Relaxed structures from a DFT study of these cases:
- solid Y(C5H5)3; molecules joined by long bonds, 8 formula units per primitive cell, hypothetical packing copied from the Ho analogue
- gaseous Y(C5H5)3; 8 formula units per primitive cell, hypothetical packing copied from the Ho analogue

They can include metastable forms, forms that only their symmetry keeps from distorting, and reference structures, such as a clean host or a free molecule. Many lattices were held, and may come from another functional.

The crystal (Y(C5H5)3), relaxed in rev-vdW-DF2 with the lattice free:
{"group": "P2_1/c", "cell": {"a": 8.345, "b": 14.078, "c": 19.245, "beta": 90.09}, "sites": [["C", "4e", 0.0319, 0.0798, 0.2979], ["C", "4e", 0.0423, 0.0912, 0.9047], ["C", "4e", 0.065, 0.0798, 0.4166], ["C", "4e", 0.0968, 0.5541, 0.0985], ["C", "4e", 0.1025, 0.7398, 0.4091], ["C", "4e", 0.1085, 0.1025, 0.8375], ["C", "4e", 0.1159, 0.5527, 0.1713], ["C", "4e", 0.1191, 0.1576, 0.9497], ["C", "4e", 0.1443, 0.0942, 0.3525], ["C", "4e", 0.1585, 0.6493, 0.4316], ["C", "4e", 0.1586, 0.6904, 0.9556], ["C", "4e", 0.1868, 0.6734, 0.7515], ["C", "4e", 0.2231, 0.1771, 0.8404], ["C", "4e", 0.2321, 0.2092, 0.9103], ["C", "4e", 0.2515, 0.7372, 0.0075], ["C", "4e", 0.2519, 0.7325, 0.2543], ["C", "4e", 0.252, 0.6632, 0.492], ["C", "4e", 0.2592, 0.6255, 0.6954], ["C", "4e", 0.3077, 0.1204, 0.123], ["C", "4e", 0.3181, 0.1628, 0.6523], ["C", "4e", 0.3205, 0.161, 0.5786], ["C", "4e", 0.3608, 0.7228, 0.1976], ["C", "4e", 0.3648, 0.6895, 0.6618], ["C", "4e", 0.3843, 0.1145, 0.1885], ["C", "4e", 0.4055, 0.0732, 0.0734], ["C", "4e", 0.4565, 0.1154, 0.6768], ["C", "4e", 0.4567, 0.5815, 0.8818], ["C", "4e", 0.4588, 0.1093, 0.5575], ["C", "4e", 0.461, 0.5341, 0.3908], ["C", "4e", 0.4725, 0.5605, 0.3203], ["H", "4e", 0.0244, 0.7472, 0.8647], ["H", "4e", 0.0516, 0.5416, 0.5802], ["H", "4e", 0.0579, 0.0842, 0.2424], ["H", "4e", 0.0763, 0.0625, 0.7912], ["H", "4e", 0.0933, 0.1668, 0.0046], ["H", "4e", 0.102, 0.6421, 0.788], ["H", "4e", 0.1177, 0.0865, 0.4682], ["H", "4e", 0.1303, 0.5812, 0.4079], ["H", "4e", 0.1373, 0.6143, 0.9512], ["H", "4e", 0.1891, 0.5352, 0.0609], ["H", "4e", 0.195, 0.1562, 0.112], ["H", "4e", 0.2077, 0.6742, 0.2864], ["H", "4e", 0.2258, 0.5336, 0.1983], ["H", "4e", 0.2267, 0.1961, 0.6844], ["H", "4e", 0.2291, 0.1909, 0.5445], ["H", "4e", 0.2405, 0.5515, 0.681], ["H", "4e", 0.2697, 0.1133, 0.3459], ["H", "4e", 0.2978, 0.2015, 0.7976], ["H", "4e", 0.3098, 0.2347, 0.43], ["H", "4e", 0.3108, 0.6078, 0.5223], ["H", "4e", 0.3252, 0.7021, 0.0468], ["H", "4e", 0.3403, 0.1442, 0.237], ["H", "4e", 0.3443, 0.5423, 0.8799], ["H", "4e", 0.3642, 0.0079, 0.9131], ["H", "4e", 0.3792, 0.0672, 0.0181], ["H", "4e", 0.3892, 0.5398, 0.2795], ["H", "4e", 0.4277, 0.6589, 0.1841], ["H", "4e", 0.4426, 0.6719, 0.6183], ["H", "4e", 0.4918, 0.1061, 0.7309], ["H", "4e", 0.4924, 0.093, 0.5041], ["Y", "4e", 0.0624, 0.7392, 0.1369], ["Y", "4e", 0.4298, 0.7291, 0.3855]]}

A free molecule (15 C, 15 H and 1 Y atoms), relaxed in rev-vdW-DF2:
31
pbc="F F F"
H -2.632 0.818 -1.922
H -0.243 1.501 -2.982
H -2.55 -1.806 -1.326
H 1.32 -0.696 -2.996
H -0.101 -2.738 -1.946
H -2.876 0.621 1.617
H -2.71 -1.933 0.784
H -0.63 1.191 3.001
H -0.345 -2.934 1.593
H 0.937 -1.011 2.987
H 3.17 -0.428 0.932
H 1.806 1.269 2.518
H 2.886 0.409 -1.619
H 0.64 3.127 0.955
H 1.322 2.607 -1.605
C -1.769 0.161 -2.035
C -0.513 0.519 -2.601
C -1.73 -1.22 -1.728
C 0.306 -0.632 -2.609
C -0.44 -1.707 -2.047
C -2.03 -0.05 1.769
C -1.947 -1.394 1.336
C -0.851 0.246 2.51
C -0.701 -1.917 1.757
C -0.031 -0.906 2.503
C 2.573 0.421 0.6
C 1.872 1.323 1.435
C 2.425 0.864 -0.746
C 1.244 2.288 0.612
C 1.607 2.015 -0.738
Y -0.011 -0.008 -0.009
